Relaxed structures: Si0.21875Ge0.78125/Si0.9375Sn0.0625 on Si(001)

Each layer is strained to the substrate's lattice, and an alloy is one quasirandom cell.

A superlattice of the two layers (Ge36Si58Sn2), relaxed in r2SCAN:
96
Lattice="7.682 0 0 0 7.682 0 0 0 33.8037" pbc="T T T"
Si 3.844 0 0.711
Ge 3.842 3.84 0.652
Ge 0.002 3.862 0.665
Ge 0 7.661 0.725
Ge 5.761 3.843 2.119
Ge 1.924 3.871 2.127
Si 1.948 7.656 2.112
Si 5.737 7.68 2.1
Ge 1.899 1.892 3.531
Ge 5.787 1.884 3.545
Si 1.934 5.792 3.524
Ge 5.749 5.798 3.537
Ge 0.033 5.778 4.949
Si 0.008 1.905 4.97
Ge 3.837 1.91 4.977
Ge 3.809 5.775 4.98
Ge 0.033 0.025 6.417
Ge 0.005 3.819 6.383
Ge 3.838 3.837 6.421
Ge 3.81 0.008 6.456
Si 1.91 0.012 7.867
Ge 5.772 0.006 7.862
Ge 1.915 3.832 7.873
Ge 5.769 3.835 7.868
Ge 1.896 1.885 9.318
Ge 5.786 1.912 9.346
Ge 1.92 5.798 9.286
Ge 5.761 5.769 9.315
Si 0.011 1.905 10.758
Ge 3.829 1.881 10.78
Ge 0.007 5.773 10.753
Ge 3.833 5.801 10.775
Ge 0.006 0.024 12.212
Si 3.833 0.002 12.239
Ge 0.014 3.813 12.161
Ge 3.827 3.84 12.192
Si 5.744 0.01 13.593
Ge 5.771 3.829 13.616
Si 1.936 7.667 13.628
Ge 1.91 3.856 13.659
Si 1.914 5.795 15.032
Ge 5.766 5.798 15.014
Ge 1.898 1.883 15.072
Ge 5.782 1.882 15.055
Ge 3.847 1.907 16.508
Si 7.674 1.9 16.498
Ge 0.019 5.783 16.47
Ge 3.82 5.776 16.457
Si 7.671 3.823 17.844
Si 0 0.018 17.899
Si 3.849 3.856 17.865
Si 3.838 7.667 17.907
Si 1.918 3.843 19.187
Si 5.761 3.849 19.238
Si 1.921 7.678 19.263
Si 5.758 7.672 19.262
Si 5.745 1.926 20.607
Si 1.934 1.956 20.57
Si 1.913 5.724 20.59
Si 5.765 5.755 20.636
Si 0.018 1.946 21.916
Si 3.819 1.946 21.979
Si 0.02 5.732 21.984
Si 3.816 5.732 21.978
Si 0.109 0.032 23.241
Si 3.722 7.68 23.288
Si 0.002 3.802 23.355
Si 3.839 3.838 23.4
Si 1.891 0.029 24.736
Si 1.898 3.818 24.746
Sn 5.779 0.025 24.755
Si 5.785 3.806 24.756
Si 1.804 5.763 26.051
Si 1.915 1.928 26.168
Si 5.889 5.633 26.169
Si 5.759 2.039 26.286
Si 0.024 1.948 27.591
Si 3.813 1.953 27.597
Si 0.036 5.733 27.583
Sn 3.816 5.741 27.582
Si 0.004 0.003 28.93
Si 3.842 0.121 29.037
Si 0.038 3.838 28.998
Si 3.812 3.729 29.099
Si 1.9 0.024 30.345
Si 5.788 0.026 30.342
Si 1.904 3.82 30.431
Si 5.783 3.819 30.372
Si 1.928 5.788 31.723
Si 5.757 5.777 31.699
Si 1.894 1.895 31.769
Si 5.792 1.908 31.755
Si 0.002 1.903 33.134
Si 3.843 1.879 33.094
Si 3.849 5.803 33.091
Si 7.677 5.781 33.061
